Relaxed structures: PdPbI6

Biaxial strain was applied to PdPbI6 in the (0001) plane. Positive strain is tensile. Indices refer to the conventional cell of the ordered crystal (R-3m). The atoms and the rest of the lattice relaxed, so that the only stress is the imposed one.

PdPbI6 (R-3m), unstable to distortion according to a learned potential, relaxed in r2SCAN (VASP):
{"group": "R-3m", "cell": {"a": 12.352, "c": 7.756}, "sites": [["I", "18h", 0.1053, 0.2106, 0.7], ["Pb", "3a", 0, 0, 0], ["Pd", "3b", 0, 0, 0.5]]}

PdPbI6 (R-3m), unstable to distortion according to a learned potential, relaxed in PBEsol (VASP):
{"group": "R-3m", "cell": {"a": 12.071, "c": 7.607}, "sites": [["I", "18h", 0.1072, 0.2145, 0.6994], ["Pb", "3a", 0, 0, 0], ["Pd", "3b", 0, 0, 0.5]]}

PdPbI6 (R-3m), unstable to distortion according to a learned potential, relaxed in r2SCAN-L (VASP):
{"group": "R-3m", "cell": {"a": 12.379, "c": 7.776}, "sites": [["I", "18h", 0.1054, 0.2109, 0.7001], ["Pb", "3a", 0, 0, 0], ["Pd", "3b", 0, 0, 0.5]]}

PdPbI6 (R-3m), unstable to distortion according to a learned potential, relaxed in LAK (VASP):
{"group": "R-3m", "cell": {"a": 12.434, "c": 7.949}, "sites": [["I", "18h", 0.1063, 0.2127, 0.6989], ["Pb", "3a", 0, 0, 0], ["Pd", "3b", 0, 0, 0.5]]}

PdPbI6 (R-3m), -0.75% biaxial strain in the (0001) plane, relaxed in r2SCAN (VASP):
{"group": "R-3m", "cell": {"a": 12.261, "c": 7.785}, "sites": [["I", "18h", 0.1058, 0.2117, 0.6996], ["Pb", "3a", 0, 0, 0], ["Pd", "3b", 0, 0, 0.5]]}

PdPbI6 (R-3m), -0.75% biaxial strain in the (0001) plane, relaxed in PBEsol (VASP):
{"group": "R-3m", "cell": {"a": 11.979, "c": 7.65}, "sites": [["I", "18h", 0.1076, 0.2153, 0.6991], ["Pb", "3a", 0, 0, 0], ["Pd", "3b", 0, 0, 0.5]]}

PdPbI6 (R-3m), -0.75% biaxial strain in the (0001) plane, relaxed in r2SCAN-L (VASP):
{"group": "R-3m", "cell": {"a": 12.285, "c": 7.812}, "sites": [["I", "18h", 0.1059, 0.2118, 0.6997], ["Pb", "3a", 0, 0, 0], ["Pd", "3b", 0, 0, 0.5]]}

PdPbI6 (R-3m), +0.75% biaxial strain in the (0001) plane, relaxed in r2SCAN (VASP):
{"group": "R-3m", "cell": {"a": 12.446, "c": 7.727}, "sites": [["I", "18h", 0.1048, 0.2095, 0.7003], ["Pb", "3a", 0, 0, 0], ["Pd", "3b", 0, 0, 0.5]]}

PdPbI6 (R-3m), +0.75% biaxial strain in the (0001) plane, relaxed in PBEsol (VASP):
{"group": "R-3m", "cell": {"a": 12.16, "c": 7.567}, "sites": [["I", "18h", 0.1068, 0.2137, 0.6997], ["Pb", "3a", 0, 0, 0], ["Pd", "3b", 0, 0, 0.5]]}

PdPbI6 (R-3m), +0.75% biaxial strain in the (0001) plane, relaxed in r2SCAN-L (VASP):
{"group": "R-3m", "cell": {"a": 12.47, "c": 7.744}, "sites": [["I", "18h", 0.1049, 0.2099, 0.7003], ["Pb", "3a", 0, 0, 0], ["Pd", "3b", 0, 0, 0.5]]}

PdPbI6 (R-3m), +1.5% biaxial strain in the (0001) plane, relaxed in r2SCAN (VASP):
{"group": "R-3m", "cell": {"a": 12.538, "c": 7.701}, "sites": [["I", "18h", 0.1042, 0.2084, 0.7005], ["Pb", "3a", 0, 0, 0], ["Pd", "3b", 0, 0, 0.5]]}

PdPbI6 (R-3m), +1.5% biaxial strain in the (0001) plane, relaxed in PBEsol (VASP):
{"group": "R-3m", "cell": {"a": 12.251, "c": 7.53}, "sites": [["I", "18h", 0.1064, 0.2128, 0.7], ["Pb", "3a", 0, 0, 0], ["Pd", "3b", 0, 0, 0.5]]}

PdPbI6 (R-3m), +1.5% biaxial strain in the (0001) plane, relaxed in r2SCAN-L (VASP):
{"group": "R-3m", "cell": {"a": 12.563, "c": 7.715}, "sites": [["I", "18h", 0.1044, 0.2088, 0.7006], ["Pb", "3a", 0, 0, 0], ["Pd", "3b", 0, 0, 0.5]]}

PdPbI6 (R-3m), +1.5% biaxial strain in the (0001) plane, relaxed in LAK (VASP):
{"group": "R-3m", "cell": {"a": 12.62, "c": 7.892}, "sites": [["I", "18h", 0.1052, 0.2104, 0.6992], ["Pb", "3a", 0, 0, 0], ["Pd", "3b", 0, 0, 0.5]]}

PdPbI6 (R-3m), +1.5% biaxial strain in the (0001) plane, other dimensions held, relaxed in r2SCAN (VASP):
{"group": "R-3m", "cell": {"a": 12.538, "c": 7.757}, "sites": [["I", "18h", 0.1038, 0.2077, 0.7006], ["Pb", "3a", 0, 0, 0], ["Pd", "3b", 0, 0, 0.5]]}

PdPbI6 (R-3m), +1.5% biaxial strain in the (0001) plane, other dimensions held, relaxed in PBEsol (VASP):
{"group": "R-3m", "cell": {"a": 12.251, "c": 7.607}, "sites": [["I", "18h", 0.1059, 0.2118, 0.7006], ["Pb", "3a", 0, 0, 0], ["Pd", "3b", 0, 0, 0.5]]}

PdPbI6 (R-3m), +1.5% biaxial strain in the (0001) plane, other dimensions held, relaxed in r2SCAN-L (VASP):
{"group": "R-3m", "cell": {"a": 12.563, "c": 7.777}, "sites": [["I", "18h", 0.104, 0.208, 0.7007], ["Pb", "3a", 0, 0, 0], ["Pd", "3b", 0, 0, 0.5]]}
